Relaxed crystal structures

YBC (Cmcm), relaxed in r2SCAN:
{"group": "Cmcm", "cell": {"a": 3.659, "b": 12.405, "c": 3.436}, "sites": [["Y", "4c", 0, 0.1474, 0.25], ["B", "4c", 0, 0.4597, 0.25], ["C", "4c", 0, 0.341, 0.25]]}

Y10B14O3 (P-3m1), relaxed in r2SCAN:
{"group": "P-3m1", "cell": {"a": 3.315, "c": 35.536}, "sites": [["Y", "2c", 0, 0, 0.0543], ["Y", "2c", 0, 0, 0.163], ["Y", "2c", 0, 0, 0.2713], ["Y", "2c", 0, 0, 0.3776], ["Y", "2d", "1/3", "2/3", 0.5396], ["B", "2d", "1/3", "2/3", 0], ["B", "2d", "1/3", "2/3", 0.1085], ["B", "2d", "1/3", "2/3", 0.8914], ["B", "2d", "1/3", "2/3", 0.2172], ["B", "2d", "1/3", "2/3", 0.7828], ["B", "2d", "1/3", "2/3", 0.3256], ["B", "2d", "1/3", "2/3", 0.6732], ["O", "2d", "1/3", "2/3", 0.4224], ["O", "1b", 0, 0, 0.5]]}

Y7NiB13 (P-6), relaxed in r2SCAN:
{"group": "P-6", "cell": {"a": 8.88, "c": 3.854}, "sites": [["Ni", "1b", 0, 0, 0.5], ["B", "3k", 0.4329, 0.1386, 0.5], ["B", "3k", 0.5672, 0.8494, 0.5], ["B", "1d", "1/3", "2/3", 0.5], ["B", "3k", 0.7387, 0.79, 0.5], ["B", "3k", 0.901, 0.524, 0.5], ["Y", "1e", "2/3", "1/3", 0], ["Y", "3j", 0.2422, 0.1943, 0], ["Y", "3j", 0.0957, 0.4823, 0]]}

Y5VB6C3 (P3m1), relaxed in r2SCAN:
{"group": "P3m1", "cell": {"a": 3.305, "c": 20.054}, "sites": [["V", "1a", 0, 0, 0], ["C", "1b", "1/3", "2/3", 0.0541], ["Y", "1c", "2/3", "1/3", 0.1291], ["B", "1a", 0, 0, 0.2284], ["B", "1b", "1/3", "2/3", 0.2284], ["Y", "1c", "2/3", "1/3", 0.329], ["C", "1a", 0, 0, 0.4035], ["Y", "1b", "1/3", "2/3", 0.4772], ["B", "1a", 0, 0, 0.5791], ["B", "1c", "2/3", "1/3", 0.5792], ["Y", "1b", "1/3", "2/3", 0.6749], ["B", "1a", 0, 0, 0.7703], ["B", "1c", "2/3", "1/3", 0.7704], ["Y", "1b", "1/3", "2/3", 0.8708], ["C", "1c", "2/3", "1/3", 0.9448]]}

Y9ScB14O3 (P3m1), relaxed in r2SCAN:
{"group": "P3m1", "cell": {"a": 3.295, "c": 35.263}, "sites": [["Sc", "1a", 0, 0, 0.049], ["Y", "1a", 0, 0, 0.1535], ["Y", "1a", 0, 0, 0.2628], ["Y", "1a", 0, 0, 0.3702], ["Y", "1c", "2/3", "1/3", 0.4541], ["Y", "1b", "1/3", "2/3", 0.5342], ["Y", "1a", 0, 0, 0.6181], ["Y", "1a", 0, 0, 0.7255], ["Y", "1a", 0, 0, 0.835], ["Y", "1a", 0, 0, 0.9446], ["O", "1b", "1/3", "2/3", 0.4154], ["O", "1a", 0, 0, 0.4941], ["O", "1c", "2/3", "1/3", 0.5729], ["B", "1b", "1/3", "2/3", 0.0001], ["B", "1c", "2/3", "1/3", 0.0001], ["B", "1b", "1/3", "2/3", 0.0979], ["B", "1c", "2/3", "1/3", 0.0979], ["B", "1b", "1/3", "2/3", 0.208], ["B", "1c", "2/3", "1/3", 0.208], ["B", "1b", "1/3", "2/3", 0.3177], ["B", "1c", "2/3", "1/3", 0.3187], ["B", "1b", "1/3", "2/3", 0.6696], ["B", "1c", "2/3", "1/3", 0.6706], ["B", "1b", "1/3", "2/3", 0.7803], ["B", "1c", "2/3", "1/3", 0.7802], ["B", "1b", "1/3", "2/3", 0.89], ["B", "1c", "2/3", "1/3", 0.89]]}

Y10TiB16O3 (P-3m1), relaxed in r2SCAN:
{"group": "P-3m1", "cell": {"a": 3.276, "c": 38.939}, "sites": [["Ti", "1a", 0, 0, 0], ["Y", "2c", 0, 0, 0.0907], ["Y", "2c", 0, 0, 0.1901], ["Y", "2c", 0, 0, 0.2895], ["Y", "2c", 0, 0, 0.3871], ["Y", "2d", "1/3", "2/3", 0.5364], ["B", "2d", "1/3", "2/3", 0.0399], ["B", "2d", "1/3", "2/3", 0.96], ["B", "2d", "1/3", "2/3", 0.1403], ["B", "2d", "1/3", "2/3", 0.8597], ["B", "2d", "1/3", "2/3", 0.2399], ["B", "2d", "1/3", "2/3", 0.7601], ["B", "2d", "1/3", "2/3", 0.3395], ["B", "2d", "1/3", "2/3", 0.6597], ["O", "2d", "1/3", "2/3", 0.4282], ["O", "1b", 0, 0, 0.5]]}

Y8TiB12CO2 (P-3m1), relaxed in r2SCAN:
{"group": "P-3m1", "cell": {"a": 3.3, "c": 31.272}, "sites": [["Ti", "1a", 0, 0, 0], ["Y", "2c", 0, 0, 0.1126], ["Y", "2c", 0, 0, 0.2357], ["Y", "2c", 0, 0, 0.3576], ["Y", "2d", "1/3", "2/3", 0.5452], ["B", "2d", "1/3", "2/3", 0.0497], ["B", "2d", "1/3", "2/3", 0.9503], ["B", "2d", "1/3", "2/3", 0.1744], ["B", "2d", "1/3", "2/3", 0.8257], ["B", "2d", "1/3", "2/3", 0.2978], ["B", "2d", "1/3", "2/3", 0.7012], ["O", "2d", "1/3", "2/3", 0.4051], ["C", "1b", 0, 0, 0.5]]}

Y11VB18O3 (P3m1), relaxed in r2SCAN:
{"group": "P3m1", "cell": {"a": 3.27, "c": 42.654}, "sites": [["V", "1a", 0, 0, 0.0001], ["Y", "1a", 0, 0, 0.0802], ["Y", "1a", 0, 0, 0.1715], ["Y", "1a", 0, 0, 0.2624], ["Y", "1a", 0, 0, 0.3515], ["Y", "1c", "2/3", "1/3", 0.4212], ["Y", "1b", "1/3", "2/3", 0.4881], ["Y", "1a", 0, 0, 0.5578], ["Y", "1a", 0, 0, 0.6469], ["Y", "1a", 0, 0, 0.7377], ["Y", "1a", 0, 0, 0.8288], ["Y", "1a", 0, 0, 0.92], ["O", "1b", "1/3", "2/3", 0.389], ["O", "1a", 0, 0, 0.4547], ["O", "1c", "2/3", "1/3", 0.5202], ["B", "1b", "1/3", "2/3", 0.0348], ["B", "1c", "2/3", "1/3", 0.0348], ["B", "1b", "1/3", "2/3", 0.126], ["B", "1c", "2/3", "1/3", 0.126], ["B", "1b", "1/3", "2/3", 0.217], ["B", "1c", "2/3", "1/3", 0.2169], ["B", "1b", "1/3", "2/3", 0.3079], ["B", "1c", "2/3", "1/3", 0.3087], ["B", "1b", "1/3", "2/3", 0.6006], ["B", "1c", "2/3", "1/3", 0.6014], ["B", "1b", "1/3", "2/3", 0.6923], ["B", "1c", "2/3", "1/3", 0.6923], ["B", "1b", "1/3", "2/3", 0.7833], ["B", "1c", "2/3", "1/3", 0.7833], ["B", "1b", "1/3", "2/3", 0.8742], ["B", "1c", "2/3", "1/3", 0.8742], ["B", "1b", "1/3", "2/3", 0.9654], ["B", "1c", "2/3", "1/3", 0.9654]]}

Y10TiB16O3 (P-3m1), relaxed in PBEsol:
{"group": "P-3m1", "cell": {"a": 3.253, "c": 38.493}, "sites": [["Ti", "1a", 0, 0, 0], ["Y", "2c", 0, 0, 0.0905], ["Y", "2c", 0, 0, 0.19], ["Y", "2c", 0, 0, 0.2896], ["Y", "2c", 0, 0, 0.3873], ["Y", "2d", "1/3", "2/3", 0.5367], ["B", "2d", "1/3", "2/3", 0.0398], ["B", "2d", "1/3", "2/3", 0.9601], ["B", "2d", "1/3", "2/3", 0.1402], ["B", "2d", "1/3", "2/3", 0.8598], ["B", "2d", "1/3", "2/3", 0.2398], ["B", "2d", "1/3", "2/3", 0.7602], ["B", "2d", "1/3", "2/3", 0.3394], ["B", "2d", "1/3", "2/3", 0.6599], ["O", "2d", "1/3", "2/3", 0.4279], ["O", "1b", 0, 0, 0.5]]}
